Relaxed structures from a DFT study of AlCl3 adsorbed on θ-TaN(0001), with a full layer of NH in the places of the next N

They can include metastable forms and reference structures, such as a clean host or a free molecule. Learned potentials proposed many of the starting structures, and made any amorphous part.

A slab (AlCl3H12N48Ta48), relaxed in r2SCAN+rVV10 with the first 36 atoms held:
112
Lattice="10.1499 0 0 -5.0749 8.79 0 0 0 32" pbc="T T F"
Ta 0 0 5
Ta 5.075 0 5
Ta 2.537 1.465 5
Ta 7.612 1.465 5
Ta 0 2.93 5
Ta 5.075 2.93 5
Ta -2.537 4.395 5
Ta 2.537 4.395 5
Ta 0 5.86 5
Ta 5.075 5.86 5
Ta -2.537 7.325 5
Ta 2.537 7.325 5
N 3.383 0 6.44
N 8.458 0 6.44
N 0.846 1.465 6.44
N 5.921 1.465 6.44
N -1.692 2.93 6.44
N 3.383 2.93 6.44
N 0.846 4.395 6.44
N 5.921 4.395 6.44
N -1.692 5.86 6.44
N 3.383 5.86 6.44
N -4.229 7.325 6.44
N 0.846 7.325 6.44
Ta 0 0 7.88
Ta 5.075 0 7.88
Ta 2.537 1.465 7.88
Ta 7.612 1.465 7.88
Ta 0 2.93 7.88
Ta 5.075 2.93 7.88
Ta -2.537 4.395 7.88
Ta 2.537 4.395 7.88
Ta 0 5.86 7.88
Ta 5.075 5.86 7.88
Ta -2.537 7.325 7.88
Ta 2.537 7.325 7.88
N 3.383 0 9.313
N 8.458 0 9.312
N 0.845 1.466 9.314
N 5.92 1.464 9.313
N -1.692 2.93 9.314
N 3.384 2.929 9.313
N 0.845 4.394 9.313
N 5.922 4.395 9.314
N -1.693 5.858 9.314
N 3.383 5.86 9.312
N -4.23 7.325 9.313
N 0.845 7.324 9.313
Ta -0.001 0.002 10.768
Ta 2.538 1.465 10.77
Ta 7.613 1.465 10.768
Ta -0.001 2.929 10.775
Ta 5.077 2.929 10.767
Ta 2.538 4.393 10.769
Ta 7.612 4.392 10.776
Ta -0.003 5.855 10.77
Ta 5.075 5.861 10.77
Ta -2.54 7.323 10.769
Ta 2.535 7.323 10.769
Ta -0.001 8.786 10.769
N 8.453 0.001 12.173
N 0.844 1.472 12.179
N 5.923 1.46 12.175
N -1.689 2.932 12.182
N 3.391 2.929 12.171
N 0.845 4.388 12.177
N 5.929 4.397 12.181
N -1.699 5.852 12.178
N 3.382 5.862 12.173
N 0.841 7.317 12.173
N 5.916 7.331 12.172
N -1.691 8.788 12.174
Ta 10.138 0.018 13.635
Ta 2.543 1.467 13.639
Ta 7.602 1.459 13.625
Ta 5.093 2.927 13.634
Ta 2.545 4.389 13.632
Ta -0.013 5.841 13.634
Ta 5.075 5.867 13.638
Ta -2.548 7.324 13.632
Ta 2.527 7.329 13.639
Ta 0.004 8.782 13.641
Ta 0 2.926 13.663
Ta 7.608 4.378 13.667
N 0.867 1.456 14.86
N 5.913 1.461 14.868
N 3.391 2.933 14.86
N 0.876 4.407 14.855
N 5.898 4.409 14.857
N -1.699 5.883 14.858
N 3.382 5.865 14.863
N -4.233 7.334 14.86
N 0.841 7.316 14.865
N -1.691 8.789 14.864
N 3.382 8.786 14.872
N -1.633 2.99 15.122
H 8.188 2.049 15.468
H 3.375 0.001 15.877
H 0.831 1.435 15.874
H 5.884 1.502 15.881
H 3.399 2.946 15.873
H 5.888 4.369 15.872
H 0.909 4.496 15.865
H 3.385 5.858 15.876
H -1.637 5.98 15.866
H -4.23 7.347 15.873
H 0.828 7.29 15.878
H 3.43 8.739 15.885
Al -1.496 3.362 16.994
Cl -0.456 5.088 17.737
Cl -0.538 1.598 17.798
Cl 6.657 3.373 17.804

A slab (AlCl3H12N48Ta48), relaxed in r2SCAN+rVV10 with the first 36 atoms held:
112
Lattice="10.1499 0 0 -5.0749 8.79 0 0 0 32" pbc="T T F"
Ta 0 0 5
Ta 5.075 0 5
Ta 2.537 1.465 5
Ta 7.612 1.465 5
Ta 0 2.93 5
Ta 5.075 2.93 5
Ta -2.537 4.395 5
Ta 2.537 4.395 5
Ta 0 5.86 5
Ta 5.075 5.86 5
Ta -2.537 7.325 5
Ta 2.537 7.325 5
N 3.383 0 6.44
N 8.458 0 6.44
N 0.846 1.465 6.44
N 5.921 1.465 6.44
N -1.692 2.93 6.44
N 3.383 2.93 6.44
N 0.846 4.395 6.44
N 5.921 4.395 6.44
N -1.692 5.86 6.44
N 3.383 5.86 6.44
N -4.229 7.325 6.44
N 0.846 7.325 6.44
Ta 0 0 7.88
Ta 5.075 0 7.88
Ta 2.537 1.465 7.88
Ta 7.612 1.465 7.88
Ta 0 2.93 7.88
Ta 5.075 2.93 7.88
Ta -2.537 4.395 7.88
Ta 2.537 4.395 7.88
Ta 0 5.86 7.88
Ta 5.075 5.86 7.88
Ta -2.537 7.325 7.88
Ta 2.537 7.325 7.88
N 8.458 0 9.314
N 0.845 1.464 9.313
N 5.92 1.464 9.314
N 3.382 2.929 9.314
N 8.457 2.929 9.313
N 0.846 4.395 9.313
N 5.92 4.393 9.313
N -1.692 5.86 9.313
N 3.383 5.86 9.313
N -4.229 7.324 9.313
N 0.847 7.325 9.313
N -1.692 8.789 9.313
Ta 2.535 1.461 10.77
Ta 7.611 1.464 10.771
Ta -0.002 2.931 10.767
Ta 5.07 2.926 10.771
Ta 2.537 4.394 10.771
Ta 7.608 4.394 10.767
Ta 0 5.862 10.767
Ta 5.075 5.858 10.769
Ta -2.539 7.323 10.772
Ta 2.541 7.326 10.771
Ta -5.073 8.789 10.77
Ta -0.002 8.788 10.769
N 8.468 0.001 12.178
N 0.844 1.464 12.171
N 5.915 1.458 12.176
N 3.375 2.922 12.178
N 8.451 2.932 12.171
N 0.845 4.4 12.171
N 5.91 4.39 12.174
N -1.696 5.865 12.181
N 3.389 5.86 12.177
N -4.222 7.323 12.179
N 0.853 7.33 12.175
N -1.696 8.781 12.179
Ta 2.527 1.445 13.643
Ta 7.605 1.461 13.642
Ta -0.012 2.945 13.629
Ta 5.057 2.913 13.648
Ta 2.54 4.398 13.642
Ta 7.592 4.397 13.632
Ta 0.004 5.876 13.631
Ta 5.087 5.854 13.629
Ta 2.557 7.329 13.649
Ta -5.057 8.786 13.643
Ta -0.006 8.774 13.629
Ta -2.527 7.303 13.664
N 0.82 1.514 14.822
N 8.462 0.013 14.871
N 5.915 1.455 14.873
N -1.691 2.929 14.86
N 3.373 2.934 14.87
N 0.847 4.397 14.86
N 5.916 4.384 14.851
N -1.673 5.822 14.88
N 3.396 5.86 14.875
N 0.856 7.325 14.851
N 3.32 0.012 14.98
N -4.206 7.391 14.994
H 5.42 6.904 15.733
H 3.951 0.211 15.764
H 0.837 1.492 15.843
H 8.495 0.03 15.885
H 5.959 1.466 15.887
H -1.673 2.942 15.873
H 3.352 2.925 15.884
H 0.836 4.391 15.874
H 5.968 4.462 15.865
H -1.561 5.668 15.879
H 3.374 5.829 15.889
H 0.772 7.321 15.865
Al -2.841 7.766 16.542
Cl 6.438 5.981 17.584
Cl -0.858 7.584 17.57
Cl 1.334 0.597 17.682

A slab (H12N48Ta48), relaxed in r2SCAN+rVV10 with the first 36 atoms held:
108
Lattice="10.1499 0 0 -5.0749 8.79 0 0 0 28" pbc="T T F"
Ta 0 0 5
Ta 5.075 0 5
Ta 2.537 1.465 5
Ta 7.612 1.465 5
Ta 0 2.93 5
Ta 5.075 2.93 5
Ta -2.537 4.395 5
Ta 2.537 4.395 5
Ta 0 5.86 5
Ta 5.075 5.86 5
Ta -2.537 7.325 5
Ta 2.537 7.325 5
N 3.383 0 6.44
N 8.458 0 6.44
N 0.846 1.465 6.44
N 5.921 1.465 6.44
N -1.692 2.93 6.44
N 3.383 2.93 6.44
N 0.846 4.395 6.44
N 5.921 4.395 6.44
N -1.692 5.86 6.44
N 3.383 5.86 6.44
N -4.229 7.325 6.44
N 0.846 7.325 6.44
Ta 0 0 7.88
Ta 5.075 0 7.88
Ta 2.537 1.465 7.88
Ta 7.612 1.465 7.88
Ta 0 2.93 7.88
Ta 5.075 2.93 7.88
Ta -2.537 4.395 7.88
Ta 2.537 4.395 7.88
Ta 0 5.86 7.88
Ta 5.075 5.86 7.88
Ta -2.537 7.325 7.88
Ta 2.537 7.325 7.88
N 3.385 0.001 9.312
N 8.458 0 9.313
N 0.845 1.465 9.313
N 5.921 1.464 9.314
N -1.691 2.929 9.314
N 3.382 2.929 9.313
N 0.846 4.394 9.315
N 5.92 4.393 9.314
N -1.691 5.86 9.312
N 3.382 5.859 9.313
N 0.846 7.325 9.315
N 5.918 7.324 9.312
Ta 0.001 0 10.767
Ta 2.537 1.462 10.77
Ta 7.614 1.466 10.771
Ta -0.002 2.934 10.773
Ta 5.073 2.928 10.771
Ta 2.535 4.394 10.771
Ta 7.611 4.394 10.768
Ta 0 5.861 10.769
Ta 5.074 5.856 10.77
Ta -2.539 7.328 10.761
Ta 2.538 7.325 10.77
Ta 0 8.789 10.772
N -1.704 5.868 12.141
N 8.463 0 12.174
N 0.85 1.469 12.182
N 5.919 1.46 12.183
N -1.692 2.939 12.182
N 3.375 2.92 12.18
N 0.837 4.401 12.181
N 5.921 4.39 12.176
N 3.385 5.855 12.18
N -4.226 7.318 12.174
N 0.841 7.325 12.181
N -1.691 8.785 12.175
Ta 0.007 0 13.636
Ta 2.519 1.454 13.637
Ta 7.622 1.458 13.637
Ta -0.004 2.937 13.642
Ta 5.052 2.907 13.644
Ta 2.542 4.376 13.637
Ta 5.078 5.85 13.637
Ta -2.555 7.31 13.626
Ta 2.556 7.333 13.637
Ta 0.018 8.787 13.643
Ta -2.541 4.437 13.674
Ta -0.041 5.878 13.689
N -1.676 5.852 14.801
N 8.462 0.001 14.87
N 0.84 1.466 14.88
N 5.939 1.473 14.877
N 3.374 2.912 14.886
N 8.463 2.911 14.871
N 0.874 4.378 14.871
N 5.895 4.368 14.87
N 3.375 5.852 14.873
N 0.897 7.337 14.872
N 5.905 7.323 14.87
N -1.577 8.776 15.103
H -1.671 7.917 15.66
H 3.397 0.747 15.774
H 8.448 0.002 15.882
H 0.805 1.484 15.891
H 5.956 1.471 15.889
H -1.698 2.942 15.883
H 3.362 3.03 15.891
H 0.859 4.413 15.883
H 5.942 4.355 15.881
H 3.374 5.865 15.885
H 0.894 7.293 15.883
H 5.899 7.311 15.882

A slab (AlCl3H12N48Ta48), relaxed in rev-vdW-DF2 with the first 36 atoms held:
112
Lattice="10.1844 0 0 -5.0922 8.8199 0 0 0 32.1088" pbc="T T F"
Ta 0 0 5.017
Ta 5.092 0 5.017
Ta 2.546 1.47 5.017
Ta 7.638 1.47 5.017
Ta 0 2.94 5.017
Ta 5.092 2.94 5.017
Ta -2.546 4.41 5.017
Ta 2.546 4.41 5.017
Ta 0 5.88 5.017
Ta 5.092 5.88 5.017
Ta -2.546 7.35 5.017
Ta 2.546 7.35 5.017
N 3.394 0 6.462
N 8.487 0 6.462
N 0.849 1.47 6.462
N 5.941 1.47 6.462
N -1.698 2.94 6.462
N 3.395 2.94 6.462
N 0.849 4.41 6.462
N 5.941 4.41 6.462
N -1.698 5.88 6.462
N 3.394 5.88 6.462
N -4.243 7.35 6.462
N 0.849 7.35 6.462
Ta 0 0 7.907
Ta 5.092 0 7.907
Ta 2.546 1.47 7.907
Ta 7.638 1.47 7.907
Ta 0 2.94 7.907
Ta 5.092 2.94 7.907
Ta -2.546 4.41 7.907
Ta 2.546 4.41 7.907
Ta 0 5.88 7.907
Ta 5.092 5.88 7.907
Ta -2.546 7.35 7.907
Ta 2.546 7.35 7.907
N 3.395 -0.001 9.345
N 8.488 0 9.345
N 0.849 1.469 9.344
N 5.94 1.469 9.345
N -1.697 2.94 9.344
N 3.394 2.94 9.345
N 0.849 4.411 9.345
N 5.94 4.409 9.345
N -1.697 5.88 9.347
N 3.394 5.88 9.344
N -4.243 7.35 9.345
N 0.848 7.351 9.345
Ta 0.003 0 10.805
Ta 2.546 1.467 10.804
Ta 7.639 1.468 10.805
Ta -0.001 2.943 10.804
Ta 5.091 2.936 10.803
Ta 2.544 4.412 10.805
Ta 7.637 4.408 10.809
Ta -0.002 5.882 10.809
Ta 5.093 5.877 10.804
Ta -2.547 7.348 10.81
Ta 2.547 7.351 10.805
Ta -0.004 8.818 10.806
N 8.496 0 12.211
N 0.856 1.476 12.214
N 5.939 1.459 12.217
N -1.698 2.943 12.213
N 3.388 2.938 12.216
N 0.842 4.421 12.215
N 5.944 4.404 12.213
N -1.7 5.878 12.226
N 3.396 5.882 12.211
N -4.237 7.348 12.217
N 0.843 7.354 12.221
N -1.702 8.815 12.221
Ta 0.018 0.003 13.685
Ta 5.088 0.012 13.678
Ta 2.554 1.488 13.675
Ta 7.639 1.462 13.678
Ta 0.006 2.948 13.67
Ta 5.085 2.926 13.68
Ta -2.546 4.412 13.704
Ta 2.544 4.413 13.68
Ta -0.02 5.895 13.709
Ta 5.096 5.873 13.674
Ta -2.551 7.323 13.705
Ta 2.549 7.359 13.677
N 8.494 0.005 14.914
N 0.853 1.478 14.928
N 5.946 1.473 14.92
N 8.495 2.914 14.899
N 3.396 2.953 14.921
N 0.868 4.403 14.905
N 5.922 4.4 14.905
N 3.395 5.888 14.911
N 5.915 7.349 14.91
N 0.87 7.37 14.908
N -1.694 5.858 14.985
N -1.743 8.754 15.116
H 2.653 0.444 15.693
H 8.495 0.006 15.936
H 5.973 1.49 15.942
H 0.749 1.571 15.942
H -1.631 2.931 15.923
H 3.406 2.996 15.942
H 0.83 4.36 15.929
H 5.914 4.467 15.929
H 3.419 5.896 15.933
H 5.896 7.276 15.933
H 0.9 7.355 15.933
H -1.083 8.449 15.865
Al -1.683 5.8 16.843
Cl -0.728 4.049 17.739
Cl 6.518 5.892 17.75
Cl -0.585 7.478 17.758

A slab (AlCl3H12N48Ta48), relaxed in vdW-DF2 with the first 36 atoms held:
112
Lattice="10.427 0 0 -5.2135 9.03 0 0 0 32.8736" pbc="T T F"
Ta 0 0 5.137
Ta 5.214 0 5.137
Ta 2.606 1.505 5.137
Ta 7.82 1.505 5.137
Ta 0 3.01 5.137
Ta 5.214 3.01 5.137
Ta -2.606 4.515 5.137
Ta 2.606 4.515 5.137
Ta 0 6.02 5.137
Ta 5.213 6.02 5.137
Ta -2.606 7.525 5.137
Ta 2.606 7.525 5.137
N 3.475 0 6.616
N 8.689 0 6.616
N 0.869 1.505 6.616
N 6.083 1.505 6.616
N -1.738 3.01 6.616
N 3.475 3.01 6.616
N 0.869 4.515 6.616
N 6.083 4.515 6.616
N -1.738 6.02 6.616
N 3.475 6.02 6.616
N -4.345 7.525 6.616
N 0.869 7.525 6.616
Ta 0 0 8.095
Ta 5.214 0 8.095
Ta 2.606 1.505 8.095
Ta 7.82 1.505 8.095
Ta 0 3.01 8.095
Ta 5.214 3.01 8.095
Ta -2.606 4.515 8.095
Ta 2.606 4.515 8.095
Ta 0 6.02 8.095
Ta 5.213 6.02 8.095
Ta -2.606 7.525 8.095
Ta 2.606 7.525 8.095
N 3.475 -0.001 9.566
N 8.689 0 9.566
N 0.87 1.504 9.565
N 6.081 1.504 9.566
N -1.739 3.009 9.566
N 3.475 3.009 9.567
N 0.868 4.516 9.567
N 6.082 4.514 9.567
N -1.738 6.019 9.569
N 3.475 6.02 9.565
N -4.344 7.525 9.566
N 0.867 7.525 9.567
Ta 0.004 0 11.062
Ta 2.607 1.504 11.066
Ta 7.82 1.503 11.062
Ta -0.002 3.014 11.062
Ta 5.211 3.007 11.062
Ta 2.605 4.518 11.063
Ta 7.818 4.513 11.069
Ta -0.002 6.021 11.068
Ta 5.216 6.018 11.062
Ta -2.607 7.525 11.071
Ta 2.608 7.525 11.062
Ta -0.006 9.027 11.062
N 8.699 0 12.5
N 0.873 1.51 12.504
N 6.079 1.492 12.504
N 3.471 3.009 12.508
N 8.684 3.012 12.503
N 0.862 4.525 12.503
N 6.085 4.508 12.505
N -1.742 6.019 12.523
N 3.479 6.022 12.502
N -4.336 7.522 12.506
N 0.865 7.527 12.511
N -1.745 9.025 12.512
Ta 0.021 0.003 14.01
Ta 2.611 1.523 14.013
Ta 7.816 1.49 14.002
Ta -0.002 3.022 13.997
Ta 5.203 2.984 14.011
Ta -2.608 4.523 14.04
Ta 2.605 4.521 14.007
Ta -0.028 6.035 14.042
Ta 5.229 6.014 13.999
Ta -2.592 7.496 14.039
Ta 2.614 7.534 14.005
Ta 0.014 9.022 13.998
N 8.697 0.004 15.248
N 8.689 2.978 15.232
N 0.894 4.506 15.238
N 6.059 4.497 15.241
N 3.482 6.026 15.244
N 0.898 7.536 15.245
N 6.058 7.53 15.243
N 0.857 1.523 15.251
N 6.083 1.496 15.26
N 3.474 3.031 15.256
N -1.731 6 15.346
N 3.318 0.033 15.515
H 4.165 0.032 16.107
H -1.682 2.979 16.25
H -2.609 9.021 16.243
H 8.702 0.007 16.265
H 6.14 1.519 16.277
H 0.804 1.58 16.266
H 3.482 3.05 16.273
H 0.872 4.456 16.256
H 6.04 4.55 16.259
H 3.503 6.025 16.262
H 6.003 7.444 16.258
H 0.912 7.532 16.264
Al -1.706 5.966 17.237
Cl -0.755 4.186 18.118
Cl 6.707 6.058 18.127
Cl -0.613 7.662 18.146

A slab (H12N48Ta48), relaxed in rev-vdW-DF2 with the first 36 atoms held:
108
Lattice="10.1844 0 0 -5.0922 8.8199 0 0 0 32.1088" pbc="T T F"
Ta 0 0 5.017
Ta 5.092 0 5.017
Ta 2.546 1.47 5.017
Ta 7.638 1.47 5.017
Ta 0 2.94 5.017
Ta 5.092 2.94 5.017
Ta -2.546 4.41 5.017
Ta 2.546 4.41 5.017
Ta 0 5.88 5.017
Ta 5.092 5.88 5.017
Ta -2.546 7.35 5.017
Ta 2.546 7.35 5.017
N 3.394 0 6.462
N 8.487 0 6.462
N 0.849 1.47 6.462
N 5.941 1.47 6.462
N -1.698 2.94 6.462
N 3.395 2.94 6.462
N 0.849 4.41 6.462
N 5.941 4.41 6.462
N -1.698 5.88 6.462
N 3.394 5.88 6.462
N -4.243 7.35 6.462
N 0.849 7.35 6.462
Ta 0 0 7.907
Ta 5.092 0 7.907
Ta 2.546 1.47 7.907
Ta 7.638 1.47 7.907
Ta 0 2.94 7.907
Ta 5.092 2.94 7.907
Ta -2.546 4.41 7.907
Ta 2.546 4.41 7.907
Ta 0 5.88 7.907
Ta 5.092 5.88 7.907
Ta -2.546 7.35 7.907
Ta 2.546 7.35 7.907
N 3.397 0.001 9.344
N 8.487 0 9.345
N 0.848 1.47 9.345
N 5.941 1.47 9.346
N -1.697 2.939 9.345
N 3.394 2.939 9.345
N 0.849 4.409 9.347
N 5.939 4.409 9.346
N -1.696 5.88 9.343
N 3.393 5.879 9.345
N 5.938 7.35 9.344
N 0.849 7.351 9.346
Ta 0.001 0.001 10.803
Ta 5.093 0 10.807
Ta 2.547 1.467 10.806
Ta 7.64 1.471 10.807
Ta -0.002 2.944 10.809
Ta 5.09 2.938 10.807
Ta 2.543 4.409 10.807
Ta 7.636 4.41 10.804
Ta 0 5.881 10.805
Ta 5.091 5.876 10.806
Ta -2.547 7.353 10.797
Ta 2.547 7.35 10.806
N 8.492 0.001 12.214
N 0.854 1.475 12.224
N 5.939 1.465 12.223
N 3.387 2.931 12.222
N -1.697 2.95 12.221
N 0.839 4.417 12.22
N 5.942 4.407 12.217
N -1.709 5.889 12.184
N 3.396 5.875 12.22
N -4.239 7.343 12.215
N 0.843 7.351 12.22
N -1.696 8.816 12.216
Ta 0.004 0.001 13.681
Ta 2.529 1.46 13.683
Ta 7.645 1.467 13.682
Ta -0.003 2.946 13.686
Ta 5.075 2.92 13.689
Ta -2.548 4.446 13.715
Ta 2.548 4.396 13.681
Ta -0.036 5.897 13.726
Ta 5.094 5.872 13.682
Ta -2.562 7.335 13.672
Ta 2.562 7.355 13.682
Ta 0.018 8.818 13.688
N 8.49 0.001 14.921
N 0.844 1.47 14.931
N 5.959 1.477 14.929
N 3.387 2.924 14.936
N 8.494 2.922 14.922
N 0.872 4.392 14.923
N 5.913 4.389 14.923
N -1.687 5.877 14.851
N 3.387 5.873 14.924
N 5.924 7.349 14.92
N 0.896 7.365 14.923
N -1.58 8.813 15.151
H -1.686 7.939 15.705
H 3.415 0.752 15.84
H 8.48 0.002 15.942
H -1.702 2.955 15.944
H 0.853 4.424 15.944
H 5.955 4.386 15.944
H 3.389 5.883 15.946
H 0.89 7.327 15.944
H 5.924 7.334 15.942
H 0.809 1.488 15.952
H 5.975 1.471 15.951
H 3.37 3.04 15.952
